Relaxed structures from a DFT study of Sn at the coincidence interface of Cu(111) with O-terminated α-Al2O3(0001)

They can include metastable forms and reference structures, such as a clean host or a free molecule. Learned potentials proposed many of the starting structures, and made any amorphous part.

A slab (Al32Cu90O60), relaxed in r2SCAN with the first 33 atoms held:
182
Lattice="8.8491 2.1896 0 -6.3208 6.5688 0 0 0 36.83" pbc="T T F"
Al 1.896 1.819 15.084
Al 6.302 2.927 15.069
Al -1.266 5.081 15.069
Al 3.181 6.208 15.069
Al -0.605 2.545 15.293
Al 3.775 3.622 15.293
Al -3.803 5.859 15.293
Al 0.632 6.928 15.314
O 2.903 0.744 16.211
O 0.462 1.484 16.211
O 2.323 3.228 16.211
O 4.885 2.6 16.274
O -0.275 4.017 16.274
O 6.787 4.305 16.273
O -2.702 4.812 16.273
O 4.131 5.099 16.273
O 3.607 7.599 16.274
O 7.2 1.836 16.356
O 1.787 5.976 16.356
O -0.77 6.404 16.356
Cu 5.689 5.469 17.374
Cu 0.541 5.309 17.663
Cu 2.08 7.659 17.663
Cu -0.724 7.817 17.663
Cu 7.022 3.241 17.867
Cu 3.093 5.428 17.867
Cu -1.898 5.547 17.867
Cu 0.682 1.07 17.967
Cu 3.152 1.141 17.967
Cu -0.692 3.242 17.968
Cu 1.855 3.245 17.967
Cu 4.423 3.349 17.968
Cu -4.363 5.435 17.968
O -3.718 4.334 6.498
O 4.138 5.763 7.092
O -0.111 5.979 7.246
O 0.677 1.385 7.349
O -0.789 3.369 7.272
O 3.117 3.21 7.376
O 1.3 5.551 7.427
O -4.463 6.942 7.358
O 0.825 8.274 7.449
O -1.96 2.461 7.488
O 4.543 2.614 7.468
O -2.944 5.09 7.49
Al 6.335 3.03 8.122
Al 2.84 6.123 8.248
Al 2.048 1.954 8.284
Al -1.262 4.922 8.252
Al 0.494 7.05 8.675
Al -0.567 2.43 8.819
Al -3.872 5.898 8.85
Al 3.883 3.585 8.969
O 0.989 2.91 9.517
O -2.222 6.159 9.516
O 2.163 7.228 9.52
O 5.421 4.006 9.583
O 2.784 4.835 9.562
O 4.498 6.565 9.631
O 5.855 1.594 9.675
O 3.26 2.112 9.691
O 7.699 3.22 9.66
O -1.606 3.739 9.666
O 0.093 5.468 9.655
O 1.493 0.487 9.777
Al -3.138 3.328 10.53
Al 1.254 4.404 10.527
Al -1.887 7.624 10.58
Al 2.509 8.733 10.559
Al 6.323 2.909 10.941
Al -1.232 5.105 10.945
Al 3.184 6.213 10.945
Al 1.89 1.796 11.012
O -2.187 2.271 11.835
O 4.815 2.453 11.843
O 2.251 3.375 11.804
O -0.086 4.031 11.837
O -2.766 4.653 11.816
O 4.327 5.122 11.806
O 1.668 5.741 11.813
O 1.156 8.4 11.842
O 0.368 1.359 11.855
O -0.919 6.632 11.86
O -3.247 7.306 11.862
O 3.488 7.73 11.853
Al -0.641 2.555 12.737
Al 3.795 3.647 12.731
Al -3.796 5.828 12.739
Al 0.637 6.923 12.738
Al 8.843 2.192 13.208
Al 1.269 4.367 13.193
Al 5.692 5.463 13.181
Al -1.899 7.656 13.216
O 3.371 2.294 14.024
O 0.75 2.866 14.025
O -1.606 3.583 14.047
O -4.197 4.47 14.043
O 2.824 4.699 14.038
O -4.758 6.869 14.027
O -1.065 1.185 14.055
O 5.17 3.974 14.052
O 0.236 5.565 14.072
O -2.396 6.144 14.059
O 2.011 7.26 14.08
O -0.345 7.955 14.082
Cu 0.632 6.925 19.706
Cu -1.931 2.522 19.892
Cu 5.695 2.529 19.897
Cu 8.22 2.514 19.902
Cu -3.123 4.721 19.895
Cu -0.62 4.751 19.9
Cu 1.866 4.751 19.907
Cu 4.418 4.779 19.895
Cu -1.868 6.945 19.905
Cu 3.14 6.929 19.9
Cu 0.619 2.537 19.977
Cu 3.159 2.567 19.978
Cu -4.408 6.921 19.978
Cu 6.943 1.79 21.935
Cu -0.615 6.189 21.943
Cu 1.881 6.205 21.946
Cu -0.649 1.794 21.981
Cu 1.898 1.814 22.02
Cu 4.426 1.81 21.987
Cu -1.89 3.986 21.957
Cu 0.632 4.002 21.994
Cu 3.152 4.026 21.991
Cu 5.671 3.999 21.953
Cu -5.693 6.19 21.986
Cu -3.139 6.185 21.986
Cu 4.425 6.205 21.959
Cu 0.628 1.083 24.046
Cu -0.639 3.258 24.038
Cu 4.417 3.271 24.037
Cu 6.936 3.259 24.014
Cu -1.894 5.443 24.028
Cu -4.432 5.465 24.038
Cu 0.627 5.452 24.041
Cu 3.145 5.477 24.038
Cu 5.672 5.458 24.02
Cu -0.635 7.631 24.024
Cu 1.882 7.651 24.03
Cu 3.166 1.075 24.052
Cu 1.9 3.274 24.064
Cu -1.937 2.532 26.072
Cu 0.631 2.548 26.11
Cu 3.173 2.523 26.12
Cu 5.687 2.504 26.073
Cu 8.219 2.556 26.079
Cu -3.191 4.723 26.09
Cu -0.655 4.703 26.111
Cu 1.887 4.725 26.128
Cu 4.391 4.724 26.091
Cu -4.419 6.927 26.104
Cu -1.894 6.883 26.097
Cu 0.633 6.895 26.098
Cu 3.145 6.938 26.109
Cu 7.042 1.801 28.108
Cu -0.709 1.894 28.115
Cu 5.61 3.899 28.1
Cu 4.473 1.701 28.164
Cu 1.876 1.835 28.172
Cu 3.123 3.924 28.188
Cu -2.017 3.98 28.16
Cu 0.585 4.032 28.19
Cu -3.173 6.171 28.179
Cu -0.598 6.157 28.164
Cu 1.944 6.187 28.186
Cu 4.373 6.152 28.16
Cu -5.66 6.276 28.169
Cu 2.057 0.567 30.221
Cu 4.022 2.712 30.25
Cu 1.565 3.193 30.232
Cu -0.89 3.845 30.241
Cu -3.447 4.705 30.215
Cu 3.379 5.169 30.228
Cu 0.749 5.74 30.229
Cu -1.765 6.632 30.218
Cu 2.564 7.528 30.249
Cu -0.377 1.246 30.328
Cu 6.379 1.818 30.341
Cu 6.035 4.429 30.33

A slab (Al32Cu89O60Sn), relaxed in r2SCAN with the first 33 atoms held:
182
Lattice="8.8491 2.1896 0 -6.3208 6.5688 0 0 0 36.83" pbc="T T F"
Al 1.896 1.819 15.084
Al 6.302 2.927 15.069
Al -1.266 5.081 15.069
Al 3.181 6.208 15.069
Al -0.605 2.545 15.293
Al 3.775 3.622 15.293
Al -3.803 5.859 15.293
Al 0.632 6.928 15.314
O 2.903 0.744 16.211
O 0.462 1.484 16.211
O 2.323 3.228 16.211
O 4.885 2.6 16.274
O -0.275 4.017 16.274
O 6.787 4.305 16.273
O -2.702 4.812 16.273
O 4.131 5.099 16.273
O 3.607 7.599 16.274
O 7.2 1.836 16.356
O 1.787 5.976 16.356
O -0.77 6.404 16.356
Cu 5.689 5.469 17.374
Cu 0.541 5.309 17.663
Cu 2.08 7.659 17.663
Cu -0.724 7.817 17.663
Cu 7.022 3.241 17.867
Cu 3.093 5.428 17.867
Cu -1.898 5.547 17.867
Cu 0.682 1.07 17.967
Cu 3.152 1.141 17.967
Cu -0.692 3.242 17.968
Cu 1.855 3.245 17.967
Cu 4.423 3.349 17.968
Cu -4.363 5.435 17.968
Sn 5.508 1.395 6.171
O 4.764 5.844 6.899
O 3.418 6.209 7.008
O 0.765 1.072 7.218
O -1.691 6.544 7.22
O -4.248 6.971 7.263
O -1.683 2.424 7.419
O 5.001 3.029 7.362
O -0.626 3.505 7.383
O -3.308 4.628 7.363
O 0.828 8.23 7.407
O 2.542 3.318 7.453
O 0.698 5.704 7.451
Al 2.216 4.991 7.633
Al -1.032 5.189 8.158
Al 1.918 1.898 8.342
Al 6.488 3.037 8.317
Al 3.922 3.507 8.74
Al -3.908 5.784 8.804
Al 0.742 7.024 8.782
Al -0.666 2.616 8.984
O 2.728 4.796 9.443
O 5.922 1.58 9.643
O 3.292 2.097 9.595
O 0.937 2.862 9.617
O 5.395 3.975 9.631
O -2.279 6.115 9.559
O 1.493 0.49 9.691
O 7.729 3.259 9.667
O -1.675 3.796 9.715
O 0.081 5.487 9.702
O 4.571 6.549 9.716
O 2.187 7.278 9.681
Al -1.881 7.614 10.52
Al -3.175 3.309 10.579
Al 1.279 4.404 10.558
Al 2.539 8.742 10.594
Al 3.174 6.227 10.808
Al 1.907 1.793 10.995
Al 6.305 2.906 10.987
Al -1.275 5.105 10.961
O 4.8 2.438 11.838
O 2.256 3.361 11.805
O 4.299 5.127 11.818
O 1.684 5.727 11.821
O -3.248 7.3 11.842
O 0.385 1.361 11.857
O 7.469 1.861 11.887
O -0.092 4.036 11.854
O 6.663 4.452 11.862
O -2.756 4.636 11.897
O -0.917 6.642 11.855
O 3.492 7.731 11.872
Al -0.635 2.555 12.743
Al 3.793 3.653 12.72
Al -3.805 5.827 12.734
Al 0.648 6.917 12.725
Al 1.272 4.372 13.192
Al 5.683 5.473 13.194
Al -1.898 7.655 13.196
Al 2.527 8.751 13.212
O 3.373 2.291 14.028
O 0.753 2.87 14.036
O -4.758 6.872 14.041
O -1.054 1.183 14.072
O -1.607 3.576 14.073
O 5.17 3.974 14.061
O -4.199 4.471 14.075
O 2.82 4.694 14.057
O 0.236 5.565 14.082
O -2.396 6.153 14.072
O 2.01 7.259 14.096
O -0.35 7.955 14.093
Cu 0.633 6.926 19.706
Cu -1.931 2.521 19.893
Cu 5.696 2.528 19.9
Cu 8.22 2.512 19.905
Cu -3.122 4.719 19.897
Cu -0.621 4.751 19.901
Cu 1.866 4.752 19.905
Cu 4.418 4.777 19.897
Cu -1.869 6.944 19.906
Cu 3.143 6.93 19.901
Cu 0.618 2.536 19.977
Cu 3.158 2.567 19.978
Cu -4.407 6.919 19.977
Cu 6.945 1.792 21.94
Cu -0.613 6.192 21.942
Cu 1.886 6.206 21.943
Cu -0.649 1.792 21.982
Cu 1.895 1.811 22.016
Cu 4.424 1.81 21.988
Cu -1.889 3.985 21.962
Cu 0.631 4.002 21.986
Cu 3.149 4.024 21.99
Cu 5.67 3.999 21.96
Cu -5.689 6.189 21.991
Cu -3.139 6.182 21.987
Cu 4.43 6.203 21.965
Cu 3.156 1.066 24.046
Cu -0.63 3.259 24.039
Cu 4.41 3.27 24.04
Cu 6.935 3.263 24.022
Cu -1.887 5.444 24.027
Cu -4.426 5.455 24.048
Cu 0.639 5.459 24.024
Cu 3.158 5.468 24.038
Cu 5.683 5.458 24.037
Cu -0.635 7.639 24.026
Cu 1.89 7.65 24.03
Cu 0.621 1.081 24.053
Cu 1.888 3.263 24.053
Cu -1.889 2.548 26.086
Cu 0.625 2.529 26.147
Cu 3.145 2.505 26.094
Cu 5.681 2.536 26.083
Cu 8.19 2.551 26.091
Cu -3.169 4.731 26.113
Cu -0.609 4.72 26.086
Cu 1.902 4.699 26.093
Cu 4.429 4.725 26.111
Cu -4.458 6.912 26.103
Cu -1.908 6.904 26.087
Cu 0.631 6.902 26.084
Cu 3.146 6.904 26.117
Cu 6.951 1.735 28.122
Cu 4.459 1.83 28.128
Cu 3.208 3.904 28.128
Cu 5.774 4.014 28.136
Cu -1.859 4.066 28.127
Cu 1.866 6.073 28.141
Cu -5.801 6.176 28.138
Cu -3.243 6.242 28.145
Cu -0.694 6.187 28.125
Cu -0.636 1.848 28.235
Cu 1.839 1.776 28.241
Cu 0.667 3.949 28.235
Cu 4.416 6.181 28.2
Cu 3.296 1.472 30.173
Cu 7.263 2.899 30.169
Cu -2.241 3.028 30.186
Cu 4.731 3.513 30.22
Cu 2.508 4.733 30.19
Cu 0.174 5.335 30.173
Cu -2.3 5.553 30.225
Cu -4.706 6.31 30.196
Cu 1.977 7.205 30.23
Cu -0.636 7.621 30.199
Cu 4.421 6.14 30.599

A slab (Al32Cu90O60), relaxed in r2SCAN with the first 33 atoms held:
182
Lattice="8.8491 2.1896 0 -6.3208 6.5688 0 0 0 36.83" pbc="T T F"
Al 1.896 1.819 15.084
Al 6.302 2.927 15.069
Al -1.266 5.081 15.069
Al 3.181 6.208 15.069
Al -0.605 2.545 15.293
Al 3.775 3.622 15.293
Al -3.803 5.859 15.293
Al 0.632 6.928 15.314
O 2.903 0.744 16.211
O 0.462 1.484 16.211
O 2.323 3.228 16.211
O 4.885 2.6 16.274
O -0.275 4.017 16.274
O 6.787 4.305 16.273
O -2.702 4.812 16.273
O 4.131 5.099 16.273
O 3.607 7.599 16.274
O 7.2 1.836 16.356
O 1.787 5.976 16.356
O -0.77 6.404 16.356
Cu 5.689 5.469 17.374
Cu 0.541 5.309 17.663
Cu 2.08 7.659 17.663
Cu -0.724 7.817 17.663
Cu 7.022 3.241 17.867
Cu 3.093 5.428 17.867
Cu -1.898 5.547 17.867
Cu 0.682 1.07 17.967
Cu 3.152 1.141 17.967
Cu -0.692 3.242 17.968
Cu 1.855 3.245 17.967
Cu 4.423 3.349 17.968
Cu -4.363 5.435 17.968
O 4.431 5.863 6.493
O 3.147 6.201 6.902
O -3.581 4.51 7.025
O -4.407 6.93 7.145
O 0.645 1.052 7.162
O 4.9 3.291 7.346
O 2.403 3.262 7.424
O -0.628 3.355 7.369
O 0.515 5.681 7.443
O 0.99 8.201 7.423
O -1.858 2.478 7.48
Al 2.054 4.917 7.551
Al 6.418 2.951 8.057
Al 1.868 1.845 8.312
Al -0.883 4.927 8.262
O -2.274 6.078 8.377
Al -4.146 5.665 8.55
Al 3.895 3.546 8.744
Al 0.717 7.056 8.747
Al -0.742 2.51 9.007
O 2.654 4.791 9.387
O 1.463 0.441 9.598
O 5.847 1.543 9.593
O 3.25 2.094 9.58
O 0.874 2.824 9.621
O 7.665 3.186 9.647
O 4.565 6.511 9.629
O -1.655 3.829 9.691
O 5.34 3.967 9.723
O 0.062 5.49 9.744
O 2.172 7.244 9.675
O -2.399 6.16 9.844
Al 4.436 1.154 10.595
Al -3.183 3.315 10.561
Al 1.274 4.38 10.557
Al 2.518 8.72 10.568
Al 3.167 6.214 10.784
Al 6.301 2.927 10.928
Al 1.89 1.776 10.956
Al -1.246 5.107 11.036
O 0.378 1.346 11.83
O 2.258 3.349 11.786
O 4.288 5.149 11.819
O 1.68 5.716 11.82
O 3.497 7.727 11.842
O 7.457 1.858 11.87
O -2.177 2.276 11.852
O 4.815 2.453 11.86
O -0.087 4.023 11.872
O -2.762 4.639 11.889
O -0.922 6.657 11.893
O -3.261 7.32 11.854
Al -0.635 2.537 12.746
Al 3.788 3.665 12.715
Al -3.813 5.831 12.731
Al 0.656 6.922 12.726
Al 1.271 4.369 13.196
Al 5.685 5.472 13.188
Al -1.895 7.659 13.226
Al 2.523 8.747 13.193
O 3.371 2.296 14.032
O 0.755 2.863 14.032
O -4.764 6.87 14.033
O -1.053 1.179 14.065
O -1.607 3.576 14.071
O 5.169 3.977 14.059
O -4.199 4.473 14.07
O 2.819 4.693 14.054
O 0.238 5.564 14.085
O -2.399 6.151 14.074
O 2.012 7.258 14.088
O -0.346 7.957 14.105
Cu 0.633 6.93 19.707
Cu -1.928 2.525 19.896
Cu 5.695 2.532 19.901
Cu 8.22 2.517 19.906
Cu -3.12 4.725 19.895
Cu -0.618 4.755 19.901
Cu 1.867 4.754 19.903
Cu 4.421 4.782 19.892
Cu -1.867 6.948 19.907
Cu 3.143 6.933 19.898
Cu 0.619 2.539 19.978
Cu 3.159 2.567 19.978
Cu -4.405 6.922 19.978
Cu 6.943 1.8 21.942
Cu -0.611 6.201 21.947
Cu 1.884 6.213 21.937
Cu -0.647 1.799 21.987
Cu 1.897 1.813 22.021
Cu 4.425 1.815 21.994
Cu -1.883 3.996 21.96
Cu 0.635 4.01 21.988
Cu 3.154 4.028 21.982
Cu 5.673 4.006 21.958
Cu -5.69 6.193 21.987
Cu -3.135 6.189 21.991
Cu 4.432 6.21 21.955
Cu -3.157 3.283 24.021
Cu -0.627 3.272 24.039
Cu 1.898 3.271 24.047
Cu 4.415 3.28 24.039
Cu 6.934 3.275 24.029
Cu -4.424 5.465 24.037
Cu -1.877 5.463 24.038
Cu 0.638 5.47 24.031
Cu 3.156 5.478 24.015
Cu -0.64 7.656 24.043
Cu 1.879 7.659 24.024
Cu 0.622 1.077 24.053
Cu 3.159 1.073 24.063
Cu 0.635 2.522 26.106
Cu 3.166 2.525 26.11
Cu 8.183 2.547 26.098
Cu -1.888 2.56 26.091
Cu 5.676 2.563 26.113
Cu -0.609 4.725 26.112
Cu 1.908 4.708 26.08
Cu -3.151 4.752 26.091
Cu 4.435 4.757 26.071
Cu -4.448 6.906 26.12
Cu -1.898 6.919 26.129
Cu 0.61 6.92 26.1
Cu 3.128 6.928 26.073
Cu 3.271 3.998 28.114
Cu 1.844 6.092 28.109
Cu 4.374 6.284 28.097
Cu -0.645 1.814 28.18
Cu 1.922 1.793 28.172
Cu 4.475 1.816 28.191
Cu 6.908 1.775 28.167
Cu 0.691 3.914 28.173
Cu -1.907 4.048 28.161
Cu 5.733 4.095 28.16
Cu -0.661 6.133 28.189
Cu -5.812 6.179 28.164
Cu -3.212 6.24 28.188
Cu 3.253 1.402 30.232
Cu 0.735 2.293 30.222
Cu 7.888 2.575 30.219
Cu -1.779 2.8 30.219
Cu 5.034 3.207 30.24
Cu -2.27 5.407 30.233
Cu -0.464 7.403 30.231
Cu 2.53 4.081 30.322
Cu 0.175 4.933 30.25
Cu 4.618 5.684 30.336
Cu -4.717 6.093 30.253
Cu 2.17 6.695 30.335

A slab (Al32Cu89O60Sn), relaxed in r2SCAN with the first 33 atoms held:
182
Lattice="8.8491 2.1896 0 -6.3208 6.5688 0 0 0 36.83" pbc="T T F"
Al 1.896 1.819 15.084
Al 6.302 2.927 15.069
Al -1.266 5.081 15.069
Al 3.181 6.208 15.069
Al -0.605 2.545 15.293
Al 3.775 3.622 15.293
Al -3.803 5.859 15.293
Al 0.632 6.928 15.314
O 2.903 0.744 16.211
O 0.462 1.484 16.211
O 2.323 3.228 16.211
O 4.885 2.6 16.274
O -0.275 4.017 16.274
O 6.787 4.305 16.273
O -2.702 4.812 16.273
O 4.131 5.099 16.273
O 3.607 7.599 16.274
O 7.2 1.836 16.356
O 1.787 5.976 16.356
O -0.77 6.404 16.356
Cu 5.689 5.469 17.374
Cu 0.541 5.309 17.663
Cu 2.08 7.659 17.663
Cu -0.724 7.817 17.663
Cu 7.022 3.241 17.867
Cu 3.093 5.428 17.867
Cu -1.898 5.547 17.867
Cu 0.682 1.07 17.967
Cu 3.152 1.141 17.967
Cu -0.692 3.242 17.968
Cu 1.855 3.245 17.967
Cu 4.423 3.349 17.968
Cu -4.363 5.435 17.968
O -3.717 4.336 6.497
O 4.138 5.766 7.09
O -0.11 5.978 7.246
O 0.677 1.386 7.349
O -0.79 3.369 7.272
O 3.118 3.21 7.376
O 1.3 5.549 7.428
O -4.464 6.942 7.358
O 0.825 8.274 7.449
O -1.96 2.461 7.487
O 4.543 2.614 7.468
O -2.943 5.091 7.489
Al 6.335 3.03 8.122
Al 2.841 6.123 8.248
Al 2.048 1.954 8.283
Al -1.262 4.922 8.252
Al 0.494 7.05 8.675
Al -0.567 2.429 8.818
Al -3.872 5.898 8.85
Al 3.883 3.585 8.969
O 0.989 2.91 9.516
O -2.222 6.159 9.515
O 2.163 7.228 9.519
O 5.421 4.006 9.583
O 2.784 4.835 9.562
O 4.498 6.565 9.631
O 5.854 1.594 9.674
O 3.26 2.111 9.69
O 7.698 3.22 9.659
O -1.606 3.739 9.665
O 0.093 5.468 9.655
O 1.493 0.487 9.777
Al -3.138 3.327 10.529
Al 1.254 4.404 10.527
Al -1.887 7.624 10.581
Al 2.509 8.733 10.559
Al 6.323 2.909 10.941
Al -1.232 5.105 10.945
Al 3.184 6.213 10.945
Al 1.89 1.796 11.012
O -2.187 2.272 11.835
O 4.815 2.453 11.843
O 2.251 3.375 11.804
O -0.086 4.031 11.837
O -2.766 4.653 11.816
O 4.327 5.122 11.806
O 1.669 5.741 11.813
O 1.156 8.4 11.842
O 0.368 1.359 11.855
O -0.919 6.632 11.86
O -3.247 7.306 11.862
O 3.488 7.73 11.853
Al -0.641 2.555 12.737
Al 3.795 3.647 12.731
Al -3.796 5.828 12.739
Al 0.637 6.923 12.738
Al 8.843 2.192 13.208
Al 1.269 4.367 13.193
Al 5.692 5.463 13.181
Al -1.899 7.656 13.216
O 3.371 2.294 14.024
O 0.75 2.866 14.025
O -1.606 3.583 14.047
O -4.197 4.47 14.043
O 2.824 4.699 14.038
O -4.758 6.869 14.027
O -1.065 1.185 14.055
O 5.17 3.974 14.052
O 0.236 5.565 14.072
O -2.396 6.144 14.059
O 2.011 7.261 14.081
O -0.345 7.955 14.081
Cu 0.632 6.926 19.706
Cu -1.932 2.524 19.894
Cu 5.696 2.532 19.9
Cu 8.219 2.515 19.903
Cu -3.122 4.723 19.894
Cu 1.867 4.75 19.906
Cu -0.62 4.752 19.901
Cu 4.419 4.778 19.895
Cu -1.866 6.948 19.905
Cu 3.142 6.93 19.898
Cu 0.618 2.537 19.977
Cu 3.16 2.565 19.978
Cu -4.407 6.923 19.976
Cu 6.944 1.797 21.939
Cu -0.611 6.197 21.944
Cu 1.884 6.205 21.938
Cu -0.653 1.798 21.982
Cu 1.898 1.814 22.019
Cu 4.431 1.817 21.995
Cu -1.89 3.993 21.962
Cu 0.631 4.004 21.992
Cu 3.153 4.02 21.993
Cu 5.669 4.005 21.965
Cu -5.692 6.193 21.98
Cu -3.134 6.192 21.982
Cu 4.429 6.206 21.956
Cu 0.618 1.079 24.037
Cu -0.647 3.265 24.039
Cu 6.93 3.268 24.027
Cu -4.421 5.466 24.022
Cu -1.883 5.463 24.029
Cu 0.637 5.455 24.032
Cu 3.154 5.463 24.027
Cu 5.676 5.466 24.035
Cu -0.626 7.647 24.042
Cu 1.888 7.647 24.015
Cu 3.169 1.08 24.054
Cu 1.892 3.263 24.062
Cu 4.416 3.273 24.062
Cu -1.93 2.549 26.106
Cu 0.591 2.534 26.101
Cu 3.151 2.536 26.137
Cu 5.682 2.536 26.126
Cu 8.191 2.527 26.071
Cu -0.634 4.725 26.104
Cu 1.893 4.702 26.111
Cu 4.415 4.735 26.122
Cu -3.149 4.759 26.085
Cu -4.436 6.934 26.077
Cu -1.875 6.929 26.114
Cu 0.646 6.89 26.09
Cu 3.17 6.915 26.065
Cu -0.737 1.74 28.138
Cu 1.992 6.132 28.129
Cu -5.703 6.181 28.105
Cu 4.515 6.246 28.135
Cu -3.179 6.291 28.133
Cu 0.623 8.256 28.142
Cu 4.38 1.82 28.203
Cu 1.786 1.851 28.151
Cu -1.9 4.032 28.185
Cu 0.595 3.972 28.19
Cu 3.193 4.013 28.203
Cu 5.68 3.952 28.197
Cu -0.605 6.157 28.187
Cu -2.522 2.9 30.242
Cu 4.434 3.263 30.24
Cu 1.898 3.981 30.247
Cu -0.622 4.721 30.234
Cu -1.236 7.285 30.244
Cu 2.697 1.363 30.27
Cu 0.134 2.255 30.272
Cu 6.955 2.7 30.268
Cu -3.126 5.293 30.269
Cu 3.659 5.721 30.266
Cu 1.135 6.61 30.271
Sn -5.668 6.182 30.791

A slab (Al32Cu90O60), relaxed in r2SCAN with the first 33 atoms held:
182
Lattice="8.8491 2.1896 0 -6.3208 6.5688 0 0 0 36.83" pbc="T T F"
Al 1.896 1.819 15.084
Al 6.302 2.927 15.069
Al -1.266 5.081 15.069
Al 3.181 6.208 15.069
Al -0.605 2.545 15.293
Al 3.775 3.622 15.293
Al -3.803 5.859 15.293
Al 0.632 6.928 15.314
O 2.903 0.744 16.211
O 0.462 1.484 16.211
O 2.323 3.228 16.211
O 4.885 2.6 16.274
O -0.275 4.017 16.274
O 6.787 4.305 16.273
O -2.702 4.812 16.273
O 4.131 5.099 16.273
O 3.607 7.599 16.274
O 7.2 1.836 16.356
O 1.787 5.976 16.356
O -0.77 6.404 16.356
Cu 5.689 5.469 17.374
Cu 0.541 5.309 17.663
Cu 2.08 7.659 17.663
Cu -0.724 7.817 17.663
Cu 7.022 3.241 17.867
Cu 3.093 5.428 17.867
Cu -1.898 5.547 17.867
Cu 0.682 1.07 17.967
Cu 3.152 1.141 17.967
Cu -0.692 3.242 17.968
Cu 1.855 3.245 17.967
Cu 4.423 3.349 17.968
Cu -4.363 5.435 17.968
O -3.718 4.334 6.498
O 4.138 5.763 7.091
O -0.111 5.979 7.246
O 0.677 1.385 7.349
O -0.789 3.369 7.272
O 3.117 3.211 7.376
O 1.299 5.551 7.427
O -4.463 6.942 7.357
O 0.825 8.274 7.449
O -1.96 2.46 7.488
O 4.543 2.614 7.468
O -2.943 5.09 7.49
Al 6.335 3.03 8.122
Al 2.84 6.123 8.248
Al 2.048 1.954 8.284
Al -1.262 4.922 8.252
Al 0.494 7.05 8.675
Al -0.567 2.43 8.819
Al -3.872 5.898 8.85
Al 3.883 3.585 8.969
O 0.989 2.91 9.517
O -2.222 6.159 9.515
O 2.163 7.228 9.519
O 5.421 4.006 9.583
O 2.784 4.835 9.562
O 4.498 6.565 9.631
O 5.855 1.594 9.674
O 3.26 2.112 9.69
O 7.698 3.22 9.66
O -1.606 3.739 9.665
O 0.093 5.467 9.655
O 1.492 0.487 9.776
Al -3.138 3.327 10.53
Al 1.254 4.404 10.527
Al -1.887 7.624 10.58
Al 2.509 8.733 10.559
Al 6.323 2.909 10.941
Al -1.232 5.105 10.945
Al 3.184 6.213 10.945
Al 1.89 1.796 11.012
O -2.187 2.271 11.835
O 4.815 2.453 11.843
O 2.251 3.375 11.804
O -0.086 4.031 11.837
O -2.766 4.653 11.816
O 4.327 5.122 11.806
O 1.668 5.741 11.812
O 1.156 8.4 11.842
O 0.368 1.359 11.855
O -0.919 6.632 11.86
O -3.247 7.306 11.862
O 3.488 7.73 11.853
Al -0.641 2.555 12.737
Al 3.795 3.647 12.731
Al -3.796 5.828 12.739
Al 0.637 6.923 12.738
Al 8.843 2.192 13.208
Al 1.269 4.367 13.193
Al 5.692 5.463 13.181
Al -1.899 7.656 13.216
O 3.371 2.294 14.024
O 0.75 2.866 14.025
O -1.606 3.583 14.047
O -4.197 4.47 14.043
O 2.824 4.699 14.038
O -4.758 6.869 14.027
O -1.065 1.185 14.055
O 5.17 3.974 14.052
O 0.236 5.565 14.072
O -2.396 6.144 14.059
O 2.011 7.26 14.08
O -0.345 7.955 14.082
Cu 0.634 6.925 19.705
Cu -1.928 2.521 19.895
Cu 5.697 2.529 19.899
Cu 8.222 2.513 19.903
Cu -3.12 4.72 19.894
Cu -0.618 4.75 19.9
Cu 1.868 4.749 19.905
Cu 4.42 4.777 19.895
Cu -1.866 6.946 19.905
Cu 3.144 6.928 19.898
Cu 0.621 2.534 19.978
Cu 3.16 2.564 19.979
Cu -4.404 6.92 19.977
Cu 6.948 1.79 21.935
Cu -0.608 6.191 21.939
Cu 1.887 6.203 21.937
Cu -0.645 1.789 21.984
Cu 1.901 1.807 22.025
Cu 4.43 1.811 21.993
Cu -1.884 3.986 21.959
Cu 0.635 3.997 21.989
Cu 3.153 4.021 21.991
Cu 5.673 3.998 21.959
Cu -5.686 6.187 21.985
Cu -3.131 6.186 21.987
Cu 4.433 6.203 21.958
Cu -0.634 3.25 24.038
Cu 4.413 3.275 24.047
Cu 6.934 3.257 24.021
Cu -1.875 5.449 24.028
Cu 0.64 5.45 24.023
Cu -4.412 5.463 24.034
Cu 3.157 5.472 24.027
Cu 5.685 5.46 24.027
Cu -0.629 7.639 24.029
Cu 1.891 7.646 24.018
Cu 0.628 1.068 24.053
Cu 3.173 1.074 24.063
Cu 1.895 3.261 24.062
Cu -1.919 2.526 26.091
Cu 0.617 2.51 26.122
Cu 3.159 2.53 26.134
Cu 5.661 2.528 26.094
Cu 8.183 2.531 26.081
Cu -3.14 4.732 26.093
Cu -0.617 4.69 26.092
Cu 1.91 4.709 26.098
Cu 4.418 4.747 26.104
Cu -4.417 6.921 26.113
Cu -1.874 6.895 26.113
Cu 0.64 6.885 26.073
Cu 3.176 6.938 26.076
Cu 6.874 1.713 28.105
Cu 1.99 6.188 28.101
Cu -5.761 6.272 28.123
Cu 4.399 1.722 28.188
Cu -0.734 1.789 28.169
Cu 1.871 1.833 28.195
Cu -1.889 3.97 28.174
Cu 0.695 3.965 28.165
Cu 3.225 3.998 28.184
Cu 5.646 3.968 28.16
Cu -0.574 6.069 28.155
Cu -3.171 6.2 28.169
Cu 4.461 6.275 28.164
Cu 2.892 0.984 30.229
Cu 0.427 1.62 30.239
Cu -2.135 2.477 30.217
Cu 4.715 2.937 30.231
Cu 2.064 3.52 30.232
Cu -0.455 4.408 30.22
Cu -2.937 4.924 30.217
Cu 3.922 5.29 30.249
Cu 7.383 2.185 30.329
Cu -5.362 5.577 30.312
Cu -0.96 7.066 30.252
Cu 1.398 6.129 30.353
